Relaxed structures: AlAs0.375P0.375Sb0.25/AlAs0.625P0.375 on GaAs(001)

Each layer is strained to the substrate's lattice, and an alloy is one quasirandom cell.

Bulk AlAs0.375P0.375Sb0.25, strained in its (001) plane (16 Al, 6 As, 6 P and 4 Sb atoms), relaxed in r2SCAN+rVV10:
32
Lattice="7.9917 0 0 0 7.9917 0 0 0 11.5274" pbc="T T T"
Al 4.001 0.104 0.807
Al 7.99 0.128 0.779
Al 4.03 3.907 0.884
Al 7.961 3.886 0.857
As 1.978 0.059 2.228
As 6.017 0.055 2.232
As 1.979 3.942 2.224
P 6.018 3.939 2.235
Al 6.132 5.944 3.543
Al 1.865 5.975 3.555
Al 1.991 2.027 3.709
Al 6.004 2.046 3.694
P 0.009 2.031 5.025
P 3.989 2.056 5.017
P 0.009 5.947 5.029
Sb 3.994 5.963 5.039
Al 0.076 0.012 6.287
Al 3.898 0.174 6.41
Al 0.01 3.959 6.448
Al 3.993 3.846 6.57
P 6.022 3.9 7.847
Sb 6.017 0.046 7.876
As 1.956 0.066 7.864
P 1.974 3.929 7.856
Al 1.998 5.94 9.134
Al 5.993 5.816 9.208
Al 1.975 2.057 9.353
Al 6.013 2.128 9.435
As 0.015 2.045 10.823
As 3.982 2.043 10.827
Sb 0.015 5.967 10.822
Sb 3.98 5.966 10.822

A superlattice of the two layers (48 Al, 26 As, 17 P and 5 Sb atoms), relaxed in r2SCAN:
96
Lattice="7.9917 0 0 0 7.9917 0 0 0 33.8626" pbc="T T T"
Al 7.99 0.029 0.776
Al 4.053 4.037 0.8
Al 7.939 3.968 0.773
Al 4.004 7.95 0.8
As 1.98 3.979 2.128
As 1.982 0.017 2.206
As 6.017 0.014 2.218
P 6.018 3.98 2.182
Al 6.14 5.937 3.545
Al 1.859 5.955 3.542
Al 1.998 2.04 3.617
Al 5.999 2.053 3.618
P 0.014 2.038 4.952
P 3.985 2.062 4.953
P 0.014 5.941 5.02
Sb 3.992 5.956 5.019
Al 0.078 0.026 6.245
Al 3.897 0.183 6.363
Al 0.011 3.946 6.413
Al 3.992 3.836 6.532
As 1.958 0.071 7.824
Sb 6.015 0.05 7.838
P 1.975 3.922 7.818
P 6.022 3.894 7.81
Al 1.998 5.938 9.093
Al 5.992 5.812 9.173
Al 1.977 2.058 9.318
Al 6.011 2.131 9.405
As 0.018 2.056 10.786
As 3.978 2.052 10.795
Sb 0.019 5.96 10.789
Sb 3.976 5.957 10.79
Al 3.998 0.109 12.288
Al 7.989 0.134 12.255
Al 4.017 3.904 12.398
Al 7.974 3.882 12.369
As 1.973 0.071 13.703
As 6.017 0.065 13.699
P 6.019 3.93 13.734
As 1.977 3.933 13.778
Al 6.126 5.958 15.003
Al 1.859 6.014 15.056
Al 1.987 1.984 15.25
Al 6.006 2.031 15.193
P 4.01 1.997 16.547
Sb 4.007 6.003 16.509
P 7.973 5.998 16.501
P 7.978 1.996 16.564
Al 7.989 4.008 17.869
Al 7.975 7.982 17.883
Al 4.01 0.137 18.004
Al 3.997 3.864 17.99
As 1.969 3.986 19.344
As 6.021 3.987 19.35
As 1.969 0.013 19.355
As 6.022 0.014 19.383
Al 1.962 2.008 20.78
Al 6.03 2.014 20.791
Al 2.035 5.986 20.77
Al 5.956 5.982 20.781
P 3.993 5.976 22.145
As 0.003 2.019 22.234
As 3.993 2.018 22.163
As 0.002 5.976 22.168
Al 3.996 7.942 23.499
Al 0.002 4.015 23.649
Al 3.995 4.048 23.574
Al 0.001 7.977 23.576
P 2.02 4.017 24.944
P 5.973 4.017 24.944
As 2.021 7.974 24.949
As 5.971 7.974 24.949
Al 2.048 2.046 26.291
Al 5.945 2.045 26.294
Al 2.006 5.949 26.34
Al 5.987 5.95 26.343
As 0.003 2.014 27.667
P 3.994 2.016 27.666
P 0.003 5.976 27.662
P 3.994 5.977 27.664
Al 3.996 4.002 29.004
Al 0.007 7.94 29.023
Al 3.99 7.986 28.971
Al 0.003 4.046 29.056
As 2.02 4.017 30.449
As 5.974 4.017 30.442
As 2.02 7.97 30.436
As 5.974 7.97 30.407
Al 2.018 1.999 31.831
Al 5.977 1.986 31.805
Al 2.056 5.991 31.903
Al 5.94 6.005 31.878
As 7.98 1.995 33.197
As 4.011 1.995 33.271
P 4.011 5.995 33.287
As 7.981 5.997 33.254
